Relaxed structures from a DFT study of a Si dangling bond (backed by three N) near the interface of Si3N4 on the polar faces of GaN

They can include metastable forms and reference structures, such as a clean host or a free molecule. Learned potentials proposed many of the starting structures, and made any amorphous part.

A reaction's end (Ga75H23N147Si50, net moment 1 μB), relaxed in r2SCAN:
295
Lattice="11.4786 0 0 -0.4415 11.4701 0 -0.2932 -0.2245 23.9293" pbc="T T T"
H 7.24 10.317 0.021
N 10.167 1.226 0.45
N 0.041 6.625 0.539
N 9.195 4.398 0.695
N 1.692 0.431 0.832
N 7.001 1.964 0.788
N 3.85 2.712 0.835
N 0.771 3.56 0.841
N 6.136 4.977 0.765
N 2.173 8.857 0.827
N 10.545 9.634 0.779
N 4.31 11.09 0.782
N 3.065 5.776 0.852
N 8.31 7.353 0.922
N 5.271 8.078 0.888
N 7.423 10.404 1.009
Ga 8.742 2.495 1.264
Ga 10.141 7.839 1.348
Ga 9.238 10.969 1.323
Ga 0.411 1.674 1.369
Ga 5.701 3.167 1.415
Ga 10.962 4.871 1.426
Ga 4.756 6.263 1.416
Ga 1.793 7.029 1.365
Ga 0.848 10.183 1.388
Ga 6.536 0.276 1.454
Ga 3.376 0.9 1.457
Ga 2.594 4.087 1.464
Ga 7.853 5.56 1.462
Ga 3.922 9.337 1.493
Ga 7.004 8.614 1.556
N 0.359 1.746 3.337
N 8.8 2.51 3.269
N 10.972 4.838 3.34
N 1.696 7.095 3.344
N 10.111 7.852 3.305
N 9.224 10.943 3.296
N 6.537 0.204 3.4
N 3.476 0.955 3.401
N 5.659 3.266 3.366
N 2.575 4.009 3.402
N 7.879 5.556 3.377
N 4.818 6.324 3.38
N 3.913 9.371 3.407
N 0.818 10.129 3.357
N 7.006 8.62 3.457
Ga 1.685 0.456 3.992
Ga 10.094 1.242 3.996
Ga 7.016 2.003 3.967
Ga 3.905 2.741 4.028
Ga 0.808 3.516 4
Ga 9.215 4.274 3.985
Ga 6.105 5.038 4.021
Ga 3.027 5.814 3.984
Ga -0.048 6.609 4.018
Ga 8.355 7.343 4.016
Ga 2.125 8.868 4.02
Ga 10.534 9.653 3.977
Ga 7.459 10.434 4.009
Ga 5.233 8.092 4.056
Ga 4.347 11.165 4.055
N 7.008 2.002 5.928
N 0.809 3.524 5.949
N 9.216 4.287 5.93
N 3.02 5.82 5.941
N 10.528 9.659 5.932
N 1.687 0.469 5.956
N 10.091 1.237 5.953
N 3.904 2.758 5.971
N 6.116 5.049 5.958
N -0.066 6.596 5.96
N 8.345 7.36 5.952
N 5.229 8.114 5.984
N 2.131 8.888 5.963
N 7.455 10.428 5.955
N 4.344 11.174 5.992
Ga 6.56 0.224 6.601
Ga 3.447 0.98 6.619
Ga 0.378 1.745 6.623
Ga 8.762 2.507 6.592
Ga 5.675 3.259 6.595
Ga 2.577 4.037 6.598
Ga 10.98 4.802 6.595
Ga 7.888 5.569 6.562
Ga 4.782 6.32 6.594
Ga 1.712 7.1 6.595
Ga 10.103 7.891 6.605
Ga 7.005 8.64 6.579
Ga 3.894 9.387 6.611
Ga 0.809 10.162 6.619
Ga 9.216 10.925 6.613
N 8.754 2.517 8.54
N 5.668 3.263 8.538
N 2.574 4.039 8.548
N 10.988 4.809 8.544
N 7.887 5.59 8.492
N 4.781 6.323 8.531
N 1.713 7.109 8.532
N 6.998 8.649 8.519
N 3.888 9.383 8.545
N 6.546 0.219 8.554
N 3.442 0.988 8.563
N 0.382 1.748 8.587
N 10.107 7.923 8.551
N 0.814 10.162 8.584
N 9.213 10.929 8.569
Ga 9.199 4.319 9.135
Ga 6.126 5.056 9.138
Ga -0.056 6.62 9.142
Ga 8.333 7.376 9.129
Ga 5.231 8.114 9.141
Ga 10.082 1.249 9.199
Ga 6.986 2 9.204
Ga 3.897 2.771 9.214
Ga 0.833 3.531 9.238
Ga 3.012 5.82 9.191
Ga 2.134 8.88 9.223
Ga 7.439 10.423 9.191
Ga 4.317 11.169 9.176
Ga 1.702 0.46 9.269
Ga 10.544 9.699 9.285
N 8.345 7.405 11.047
N 10.054 1.266 11.136
N 9.188 4.36 11.062
N 6.137 5.061 11.061
N 3.003 5.823 11.13
N -0.061 6.654 11.063
N 5.245 8.102 11.076
N 4.272 11.134 11.101
N 1.698 0.442 11.233
N 6.98 1.988 11.167
N 3.894 2.781 11.151
N 0.822 3.544 11.231
N 2.147 8.855 11.182
N 7.424 10.428 11.151
N 10.55 9.759 11.316
Ga 10.958 4.882 11.648
Ga 6.46 0.183 11.747
Ga 8.757 2.581 11.71
Ga 7.855 5.647 11.713
Ga 4.792 6.306 11.688
Ga 10.093 7.918 11.738
Ga 7.001 8.627 11.706
Ga 0.348 1.725 11.84
Ga 5.664 3.294 11.772
Ga 1.682 7.067 11.813
Ga 3.932 9.336 11.753
Ga 3.467 0.995 11.861
Ga 2.608 4.064 11.908
Ga 9.122 11.021 11.866
Ga 0.924 10.128 11.996
H 3.677 1.073 13.434
H 0.219 1.512 13.378
N 8.961 2.946 13.571
N 10.797 5.206 13.587
N 8.08 5.78 13.645
N 4.914 6.248 13.59
N 10.003 7.827 13.644
N 7.002 8.318 13.608
N 5.654 11.312 13.568
N 5.647 3.49 13.681
N 1.411 7.128 13.741
N 2.944 4.297 13.779
N 4.049 8.773 13.764
N 9.035 -0.027 13.921
H 6.605 3.685 13.963
H -0.01 4.535 13.997
N 1.536 9.805 13.965
Si 9.159 4.571 14.082
Si 8.405 7.422 14.144
H 4.227 9.728 14.114
Si 5.476 7.703 14.182
Si 4.568 4.727 14.269
Si -0.207 6.837 14.261
H 0.434 2.636 14.429
Si 2.388 8.346 14.476
H 9.335 10.947 14.462
Si 5.509 1.182 14.606
Si 6.968 11.123 14.62
Si 8.809 1.685 14.708
N 0.55 3.375 15.13
Si 2.185 3.865 15.228
N 7.243 1.31 15.264
Si 0.865 10.568 15.261
N 1.482 0.768 15.531
N 10.644 10.598 15.709
N 3.328 2.66 15.82
N 9.225 4.338 15.762
N 10.076 1.813 15.925
N 5.701 7.635 15.907
N 8.464 7.803 15.881
N 4.599 0.297 16.004
N 4.679 4.79 16.034
N -0.376 6.771 16.021
N 6.599 10.15 15.965
Si 10.626 3.427 16.161
N 2.809 8.022 16.179
Si -0.132 0.768 16.296
Si 2.997 1.102 16.297
H 9.217 5.169 16.338
N 1.956 5.218 16.384
Si 7.047 8.582 16.446
H 7.1 5.921 16.636
Si 4.521 3.266 16.887
Si 9.827 7.567 16.905
Si 4.372 7.892 16.901
N 1.29 9.996 16.91
H 6.411 1.978 16.994
Si 5.252 10.788 16.964
Si 0.519 5.723 17.146
Si 3.447 5.329 17.178
Si -0.358 10.166 17.32
H 6.808 4.549 17.498
N 11.094 4.172 17.612
N 6.856 5.572 17.565
Si 2.517 9.139 17.613
N 4.269 9.486 17.611
N 5.734 2.354 17.67
H 5.88 5.88 17.706
N 2.573 1.308 17.943
N -0.147 0.277 18.026
N 10.313 8.88 17.965
N 9.443 6.4 18.102
N 4.143 6.609 18.085
N 6.86 0.079 18.188
N 3.523 3.939 18.16
N 7.1 8.711 18.167
H 2.02 0.578 18.364
H 8.806 2.11 18.616
N 0.646 6.723 18.583
Si 2.686 2.692 18.922
Si 8.051 5.925 18.879
Si 7.383 10.324 18.89
Si 5.919 1.249 19.133
N 9.676 2.164 19.14
Si 10.143 3.83 19.077
Si 10.377 0.64 19.442
N 8.44 4.381 19.432
Si 10.627 6.487 19.387
N 2.118 8.819 19.353
N 8.985 10.63 19.531
Si 6.502 8.101 19.731
Si 10.12 9.262 19.665
Si 4.292 6.239 19.843
N 4.983 -0.096 19.951
N 1.324 2.998 19.974
Si 1.631 7.24 19.951
N 3.842 2.268 20.101
N 5.459 4.869 20.15
N 10.989 4.951 20.08
N 7.498 6.82 20.23
N 2.593 5.827 20.276
N 9.911 7.729 20.328
N 4.902 7.881 20.288
N 6.644 9.72 20.325
N 6.421 2.439 20.355
N 2.153 0.29 20.523
Si 7.161 3.975 20.483
Si 1.168 4.621 20.631
N -0.018 9.854 20.62
Si 1.73 10.036 20.599
Si 4.915 3.342 20.742
Si 3.788 0.717 20.795
Si 4.784 9.717 20.811
Si 1.143 1.569 21.066
H -0.377 10.667 21.138
N 11.002 0.904 21.154
Si 8.712 7.333 21.483
H 0.194 8.206 21.524
N 0.723 7.334 21.559
N 3.149 9.851 21.689
Si 7.267 10.066 21.924
N 8.378 0.252 22.162
N 7.376 4.263 22.201
N 0.8 4.807 22.334
N 8.201 8.703 22.313
N 4.529 3.618 22.398
N 9.561 5.991 22.359
N 5.539 10.126 22.409
H 7.583 0.781 22.545
N 4.094 0.924 22.469
Si 9.816 1.234 22.518
N 1.69 2.281 22.543
N 10.136 3.013 22.523
H 5.518 6.095 22.548
Si -0.144 6.212 22.657
Si 8.986 4.368 22.856
Si 3.442 2.389 23.047
Si 5.793 4.701 22.952
Si 4.062 10.814 22.967
Si 0.396 3.332 23.053
H 1.94 8.633 23.735
H 10.187 9.398 23.688
H 7.959 7.287 23.842
H 5.013 7.909 23.798

A reaction's end (Ga75H23N147Si50, net moment 1 μB), relaxed in r2SCAN:
295
Lattice="11.4786 0 0 -0.4415 11.4701 0 -0.2932 -0.2245 23.9293" pbc="T T T"
H 7.25 10.305 0.023
N 10.165 1.233 0.451
N 0.041 6.631 0.552
N 9.193 4.406 0.699
N 1.69 0.433 0.844
N 6.999 1.968 0.802
N 3.847 2.713 0.846
N 0.769 3.565 0.848
N 6.133 4.981 0.776
N 2.172 8.858 0.833
N 10.543 9.636 0.785
N 4.31 11.091 0.781
N 3.063 5.777 0.871
N 8.308 7.355 0.93
N 5.269 8.079 0.896
N 7.422 10.406 1.013
Ga 8.744 2.5 1.258
Ga 10.139 7.841 1.35
Ga 9.236 10.973 1.319
Ga 6.534 0.275 1.449
Ga 0.408 1.678 1.366
Ga 5.697 3.171 1.417
Ga 10.959 4.877 1.428
Ga 4.756 6.264 1.421
Ga 1.79 7.031 1.37
Ga 0.845 10.183 1.386
Ga 3.378 0.899 1.456
Ga 2.59 4.086 1.47
Ga 7.85 5.561 1.465
Ga 3.922 9.34 1.493
Ga 7.003 8.617 1.559
N 0.358 1.743 3.341
N 8.799 2.507 3.274
N 10.971 4.835 3.346
N 10.108 7.849 3.312
N 9.222 10.94 3.299
N 6.535 0.199 3.402
N 3.476 0.949 3.407
N 5.657 3.262 3.375
N 2.573 4.004 3.412
N 7.877 5.552 3.385
N 4.817 6.32 3.39
N 1.695 7.092 3.355
N 3.912 9.367 3.412
N 0.817 10.125 3.361
N 7.005 8.615 3.464
Ga 1.683 0.451 3.988
Ga 10.093 1.239 3.994
Ga 7.015 1.998 3.963
Ga 3.903 2.735 4.03
Ga 0.805 3.511 4.001
Ga 9.213 4.27 3.986
Ga 6.104 5.032 4.024
Ga 3.026 5.809 3.986
Ga -0.05 6.606 4.019
Ga 8.353 7.338 4.018
Ga 2.124 8.865 4.021
Ga 10.532 9.649 3.976
Ga 7.458 10.43 4.007
Ga 5.231 8.087 4.059
Ga 4.346 11.159 4.056
N 7.008 1.991 5.933
N 9.214 4.278 5.936
N 3.021 5.809 5.95
N 10.527 9.651 5.936
N 1.686 0.46 5.961
N 10.092 1.227 5.958
N 3.902 2.746 5.98
N 0.808 3.514 5.956
N 6.115 5.036 5.965
N -0.067 6.587 5.965
N 8.343 7.348 5.959
N 5.226 8.099 5.992
N 2.129 8.879 5.97
N 7.454 10.418 5.959
N 4.343 11.163 5.999
Ga 6.56 0.212 6.599
Ga 3.445 0.969 6.62
Ga 0.379 1.734 6.624
Ga 8.762 2.496 6.588
Ga 5.673 3.247 6.594
Ga 2.576 4.027 6.6
Ga 10.979 4.792 6.592
Ga 7.884 5.557 6.566
Ga 4.783 6.303 6.6
Ga 1.711 7.09 6.593
Ga 10.102 7.882 6.602
Ga 7.004 8.629 6.577
Ga 3.893 9.375 6.611
Ga 0.807 10.155 6.62
Ga 9.215 10.915 6.61
N 8.756 2.503 8.541
N 5.665 3.242 8.544
N 10.988 4.795 8.544
N 7.878 5.57 8.503
N 4.786 6.293 8.546
N 1.713 7.094 8.534
N 6.995 8.632 8.52
N 3.889 9.362 8.55
N 6.545 0.2 8.56
N 3.442 0.972 8.574
N 0.385 1.732 8.597
N 2.573 4.023 8.558
N 10.106 7.91 8.551
N 0.813 10.154 8.591
N 9.212 10.915 8.571
Ga 9.202 4.306 9.132
Ga -0.058 6.607 9.138
Ga 8.332 7.359 9.122
Ga 5.231 8.088 9.138
Ga 10.082 1.233 9.197
Ga 6.991 1.984 9.191
Ga 3.894 2.755 9.213
Ga 0.829 3.518 9.239
Ga 6.126 5.022 9.157
Ga 3.009 5.806 9.195
Ga 2.13 8.865 9.22
Ga 7.441 10.403 9.187
Ga 4.315 11.147 9.172
Ga 1.704 0.447 9.281
Ga 10.542 9.685 9.284
N 8.341 7.381 11.037
N 10.057 1.25 11.137
N 9.193 4.346 11.057
N 6.136 4.991 11.108
N 2.998 5.808 11.139
N -0.065 6.642 11.057
N 5.242 8.054 11.073
N 4.271 11.101 11.106
N 6.99 1.968 11.159
N 3.89 2.762 11.167
N 0.819 3.531 11.235
N 2.139 8.839 11.176
N 7.425 10.401 11.154
N 1.713 0.434 11.263
N 10.549 9.748 11.317
Ga 6.47 0.161 11.711
Ga 8.769 2.571 11.706
Ga 10.957 4.874 11.652
Ga 7.864 5.628 11.72
Ga 4.79 6.259 11.697
Ga 10.087 7.904 11.734
Ga 6.995 8.594 11.699
Ga 3.925 9.291 11.742
Ga 5.661 3.223 11.775
Ga 1.669 7.057 11.814
Ga 3.485 0.97 11.858
Ga 0.346 1.715 11.851
Ga 2.594 4.056 11.911
Ga 9.122 11.006 11.867
Ga 0.923 10.11 12.008
H 3.762 1.123 13.441
H 0.204 1.513 13.387
N 6.088 -0.01 13.54
N 8.949 2.957 13.562
N 10.794 5.208 13.585
N 8.077 5.778 13.64
N 4.999 6.112 13.595
N 9.989 7.826 13.633
N 6.979 8.288 13.589
N 1.394 7.134 13.735
N 4.046 8.694 13.727
N 2.927 4.278 13.783
N 9.019 -0.006 13.93
N 5.553 3.138 13.855
H -0.019 4.538 14.006
N 1.552 9.821 13.955
H 6.518 3.393 14.104
Si 9.157 4.581 14.081
H 4.252 9.631 14.111
Si 8.395 7.424 14.151
Si 5.48 7.627 14.179
Si 4.528 4.657 14.339
Si -0.223 6.844 14.268
H 0.425 2.637 14.447
Si 2.374 8.344 14.472
H 9.313 10.961 14.479
Si 5.579 1.324 14.565
Si 6.949 11.173 14.607
Si 8.827 1.711 14.712
N 0.535 3.381 15.14
Si 2.154 3.897 15.249
N 7.242 1.369 15.262
Si 0.877 10.59 15.254
N 1.5 0.796 15.509
N 10.653 10.632 15.687
N 3.341 2.725 15.832
N 9.242 4.354 15.752
N 4.644 0.454 15.901
N 10.079 1.83 15.925
N 5.674 7.676 15.885
N 8.454 7.841 15.867
N 6.584 10.182 15.922
H 7.132 3.9 16.024
N -0.399 6.794 16.018
N 4.645 4.839 16.071
Si 10.622 3.446 16.187
N 2.793 8.045 16.154
Si -0.121 0.792 16.292
Si 3.003 1.164 16.276
H 9.088 5.134 16.377
N 1.914 5.247 16.369
Si 7.031 8.603 16.44
H 6.802 6.009 16.793
Si 9.798 7.582 16.913
Si 4.357 7.918 16.893
N 1.281 10.018 16.895
Si 5.266 10.864 16.919
Si 4.501 3.335 16.96
H 6.399 2.078 17.071
Si 3.387 5.395 17.194
Si 0.485 5.751 17.154
Si -0.367 10.186 17.306
N 4.244 9.571 17.526
N 11.086 4.193 17.629
Si 2.506 9.16 17.603
N 5.663 2.366 17.721
N 6.726 5.915 17.791
N 2.585 1.343 17.928
N -0.141 0.303 18.012
H 6.04 5.212 17.998
N 10.298 8.909 17.953
N 9.437 6.422 18.113
N 3.972 6.705 18.099
N 7.106 8.793 18.145
N 6.851 0.128 18.175
N 3.469 3.999 18.186
H 2.039 0.602 18.341
N 0.634 6.753 18.582
H 8.768 2.145 18.694
Si 2.675 2.717 18.941
Si 8.009 5.946 18.863
Si 7.374 10.369 18.889
N 9.68 2.192 19.14
Si 10.12 3.866 19.098
Si 5.9 1.274 19.154
N 2.115 8.85 19.342
Si 10.379 0.668 19.437
Si 10.611 6.515 19.392
N 8.443 4.41 19.456
N 8.985 10.668 19.522
Si 6.527 8.095 19.681
Si 10.117 9.292 19.659
Si 4.28 6.273 19.82
Si 1.629 7.263 19.944
N 4.987 -0.081 19.956
N 1.321 3.018 19.99
N 3.848 2.284 20.099
N 10.992 4.983 20.089
N 5.436 4.893 20.169
N 4.915 7.907 20.249
N 2.583 5.852 20.296
N 7.534 6.857 20.267
N 9.928 7.766 20.337
N 6.652 9.731 20.318
N 6.418 2.463 20.375
N 2.156 0.315 20.518
Si 7.155 4.007 20.483
Si 1.17 4.652 20.64
N -0.016 9.888 20.605
Si 1.73 10.058 20.592
Si 3.79 0.73 20.799
Si 4.911 3.364 20.757
Si 4.804 9.717 20.801
Si 1.143 1.587 21.073
H -0.376 10.695 21.132
N 11.004 0.926 21.155
Si 8.716 7.373 21.486
H 0.185 8.226 21.531
N 0.727 7.362 21.57
N 3.153 9.863 21.68
Si 7.276 10.084 21.916
N 8.373 0.281 22.151
N 7.368 4.288 22.211
N 0.8 4.825 22.346
N 8.233 8.751 22.335
N 4.524 3.628 22.416
N 9.565 6.019 22.372
N 5.545 10.134 22.407
H 7.571 0.817 22.504
N 4.092 0.932 22.475
Si 9.812 1.254 22.509
N 10.133 3.032 22.529
N 1.688 2.292 22.554
H 5.499 6.112 22.569
Si -0.144 6.232 22.658
Si 8.983 4.394 22.854
Si 5.787 4.717 22.958
Si 4.064 10.817 22.958
Si 3.44 2.396 23.055
Si 0.393 3.348 23.056
H 1.937 8.63 23.74
H 10.17 9.394 23.694
H 7.96 7.285 23.848
H 5.014 7.908 23.806

A reaction's end (Ga75H23N147Si50, net moment 1 μB), relaxed in r2SCAN:
295
Lattice="11.4786 0 0 -0.4415 11.4701 0 -0.2932 -0.2245 23.9293" pbc="T T T"
H 7.25 10.299 0.016
N 10.17 1.228 0.435
N 0.043 6.632 0.529
N 9.194 4.404 0.687
N 1.694 0.432 0.824
N 6.999 1.964 0.779
N 3.848 2.715 0.833
N 0.771 3.564 0.836
N 6.135 4.977 0.767
N 3.066 5.776 0.848
N 2.174 8.857 0.826
N 10.546 9.635 0.776
N 4.309 11.091 0.776
N 8.309 7.354 0.919
N 5.27 8.077 0.888
N 7.424 10.402 1.004
Ga 8.742 2.494 1.262
Ga 10.142 7.84 1.349
Ga 9.24 10.971 1.32
Ga 0.411 1.674 1.363
Ga 5.702 3.164 1.418
Ga 10.96 4.874 1.427
Ga 4.754 6.264 1.422
Ga 1.794 7.029 1.365
Ga 0.848 10.184 1.387
Ga 6.539 0.275 1.451
Ga 3.375 0.901 1.458
Ga 2.593 4.09 1.467
Ga 7.853 5.561 1.465
Ga 3.923 9.337 1.492
Ga 7.003 8.613 1.56
N 0.362 1.741 3.333
N 8.799 2.506 3.268
N 10.973 4.833 3.34
N 1.699 7.09 3.345
N 10.112 7.848 3.306
N 9.225 10.939 3.293
N 6.538 0.199 3.398
N 3.478 0.95 3.402
N 5.66 3.26 3.369
N 2.576 4.004 3.404
N 7.879 5.551 3.379
N 4.819 6.318 3.384
N 3.915 9.366 3.407
N 0.82 10.125 3.356
N 7.006 8.614 3.46
Ga 1.686 0.451 3.992
Ga 10.096 1.238 3.991
Ga 7.019 1.997 3.968
Ga 3.906 2.736 4.03
Ga 0.808 3.51 4
Ga 9.216 4.269 3.986
Ga 6.107 5.031 4.023
Ga 3.028 5.809 3.989
Ga -0.047 6.604 4.016
Ga 8.357 7.338 4.018
Ga 2.127 8.863 4.02
Ga 10.536 9.648 3.976
Ga 7.462 10.429 4.008
Ga 5.234 8.085 4.059
Ga 4.349 11.159 4.056
N 7.011 1.99 5.935
N 9.219 4.277 5.936
N 3.026 5.808 5.95
N 10.534 9.65 5.936
N 1.692 0.46 5.96
N 10.097 1.227 5.954
N 3.907 2.746 5.979
N 0.814 3.513 5.955
N 6.119 5.036 5.964
N -0.061 6.585 5.961
N 8.347 7.346 5.957
N 5.231 8.099 5.991
N 2.135 8.878 5.968
N 7.458 10.416 5.959
N 4.347 11.163 5.998
Ga 6.564 0.211 6.598
Ga 3.449 0.968 6.62
Ga 0.383 1.734 6.623
Ga 8.768 2.495 6.587
Ga 5.678 3.247 6.594
Ga 2.58 4.026 6.6
Ga 10.983 4.792 6.591
Ga 7.89 5.556 6.565
Ga 4.788 6.304 6.599
Ga 1.715 7.09 6.593
Ga 10.107 7.88 6.6
Ga 7.009 8.627 6.576
Ga 3.898 9.374 6.61
Ga 0.813 10.155 6.62
Ga 9.221 10.915 6.608
N 8.761 2.503 8.543
N 5.67 3.243 8.549
N 10.993 4.797 8.548
N 7.883 5.571 8.505
N 4.79 6.296 8.549
N 1.718 7.095 8.537
N 7 8.63 8.523
N 6.551 0.199 8.563
N 3.447 0.973 8.58
N 0.391 1.732 8.601
N 2.579 4.024 8.562
N 10.111 7.908 8.552
N 3.895 9.362 8.553
N 0.823 10.157 8.597
N 9.219 10.915 8.571
Ga 9.206 4.305 9.129
Ga -0.053 6.607 9.137
Ga 8.338 7.359 9.122
Ga 5.238 8.089 9.138
Ga 10.089 1.233 9.195
Ga 6.997 1.983 9.187
Ga 3.9 2.756 9.209
Ga 0.832 3.518 9.237
Ga 6.132 5.025 9.152
Ga 3.014 5.807 9.192
Ga 2.136 8.864 9.22
Ga 7.449 10.401 9.18
Ga 4.322 11.147 9.166
Ga 1.708 0.451 9.285
Ga 10.55 9.684 9.278
N 8.348 7.38 11.045
N 10.065 1.25 11.141
N 9.196 4.345 11.061
N 6.144 4.996 11.107
N 3.006 5.807 11.143
N -0.058 6.641 11.064
N 5.25 8.056 11.082
N 4.278 11.101 11.111
N 6.996 1.963 11.163
N 3.9 2.764 11.176
N 0.824 3.533 11.24
N 2.149 8.837 11.185
N 7.438 10.396 11.152
N 1.728 0.441 11.295
N 10.561 9.748 11.32
Ga 10.96 4.874 11.645
Ga 6.486 0.152 11.702
Ga 8.774 2.569 11.702
Ga 7.87 5.627 11.715
Ga 4.797 6.259 11.691
Ga 10.095 7.908 11.727
Ga 7.004 8.596 11.699
Ga 3.932 9.29 11.743
Ga 3.509 0.976 11.833
Ga 5.677 3.231 11.765
Ga 1.678 7.055 11.811
Ga 0.347 1.722 11.857
Ga 2.595 4.057 11.903
Ga 9.134 11.002 11.856
Ga 0.929 10.109 12.006
H 0.184 1.548 13.397
N 6.084 -0.066 13.527
H 3.961 1.193 13.493
N 8.938 2.957 13.566
N 10.789 5.204 13.59
N 5 6.107 13.597
N 9.996 7.824 13.636
N 6.984 8.283 13.599
N 8.074 5.775 13.65
N 1.403 7.12 13.745
N 5.569 3.158 13.836
N 2.935 4.266 13.783
N 4.055 8.677 13.756
N 9.001 0.004 13.946
H -0.019 4.537 13.999
N 1.572 9.805 13.972
H 6.539 3.384 14.082
Si 9.152 4.573 14.084
Si 8.402 7.419 14.139
H 4.262 9.622 14.117
Si 5.489 7.613 14.178
Si 4.544 4.638 14.315
Si -0.218 6.836 14.258
H 0.418 2.651 14.433
Si 5.481 1.289 14.481
Si 2.382 8.328 14.482
H 9.296 10.967 14.481
Si 6.93 11.188 14.607
Si 8.793 1.708 14.709
N 0.534 3.381 15.146
N 7.191 1.379 15.236
Si 2.156 3.886 15.241
Si 0.872 10.578 15.249
N 1.484 0.786 15.496
N 10.649 10.616 15.686
N 3.331 2.699 15.819
N 9.207 4.343 15.766
N 4.62 0.426 15.904
N 10.059 1.825 15.923
N 5.697 7.64 15.902
N 8.456 7.826 15.871
N 6.576 10.18 15.921
N -0.389 6.781 16.016
N 4.682 4.794 16.056
Si 10.607 3.439 16.174
N 2.796 8.018 16.185
Si -0.137 0.785 16.273
Si 2.986 1.14 16.268
H 9.197 5.178 16.336
N 1.946 5.24 16.379
Si 7.035 8.612 16.42
H 7.1 5.949 16.637
Si 4.497 3.291 16.935
Si 9.817 7.585 16.899
Si 4.369 7.929 16.89
N 1.284 10.02 16.898
Si 5.254 10.861 16.907
H 6.391 2.019 16.994
Si 0.505 5.742 17.145
Si 3.435 5.365 17.181
Si -0.365 10.188 17.304
H 6.802 4.574 17.495
N 4.247 9.563 17.53
N 11.087 4.192 17.613
N 6.853 5.596 17.564
Si 2.506 9.163 17.601
N 5.718 2.38 17.683
H 5.879 5.908 17.706
N 2.578 1.331 17.92
N 10.305 8.902 17.948
N -0.149 0.301 18.002
N 9.439 6.42 18.098
N 4.143 6.644 18.079
N 7.082 8.748 18.14
N 6.85 0.114 18.16
N 3.49 3.973 18.172
H 2.045 0.589 18.347
N 0.641 6.747 18.574
H 8.778 2.138 18.65
Si 2.673 2.707 18.927
Si 8.048 5.944 18.878
Si 7.371 10.356 18.871
Si 5.909 1.269 19.136
N 9.675 2.187 19.127
Si 10.138 3.852 19.08
N 2.124 8.84 19.335
Si 10.377 0.663 19.427
N 8.436 4.401 19.432
Si 10.624 6.51 19.387
N 8.979 10.656 19.503
Si 6.502 8.131 19.715
Si 10.111 9.285 19.65
Si 4.293 6.263 19.842
N 4.98 -0.079 19.937
Si 1.629 7.261 19.943
N 1.315 3.014 19.969
N 3.847 2.28 20.084
N 5.452 4.886 20.139
N 10.989 4.974 20.074
N 7.492 6.848 20.216
N 2.593 5.851 20.267
N 9.903 7.754 20.317
N 4.901 7.911 20.269
N 6.643 9.75 20.308
N 6.419 2.458 20.352
N 2.151 0.311 20.503
Si 7.158 3.993 20.485
Si 1.165 4.639 20.631
N -0.019 9.875 20.593
Si 1.728 10.056 20.584
Si 4.91 3.36 20.74
Si 3.786 0.729 20.791
Si 4.781 9.737 20.804
N 11 0.916 21.136
Si 1.137 1.582 21.062
H -0.378 10.687 21.116
N 0.718 7.351 21.541
Si 8.708 7.356 21.479
H 0.187 8.221 21.511
N 3.145 9.871 21.672
Si 7.262 10.092 21.914
N 8.371 0.275 22.146
N 7.372 4.281 22.197
N 0.799 4.821 22.328
N 9.557 6.009 22.348
N 8.194 8.729 22.297
N 4.524 3.63 22.393
N 5.534 10.144 22.393
H 7.582 0.802 22.543
N 4.091 0.936 22.461
Si 9.817 1.244 22.515
N 1.689 2.294 22.533
N 10.136 3.027 22.511
H 5.51 6.1 22.548
Si -0.146 6.228 22.655
Si 8.985 4.381 22.853
Si 3.439 2.399 23.048
Si 0.394 3.344 23.05
Si 5.789 4.709 22.959
Si 4.058 10.826 22.965
H 1.94 8.634 23.733
H 10.194 9.401 23.683
H 7.954 7.279 23.839
H 5.013 7.904 23.797
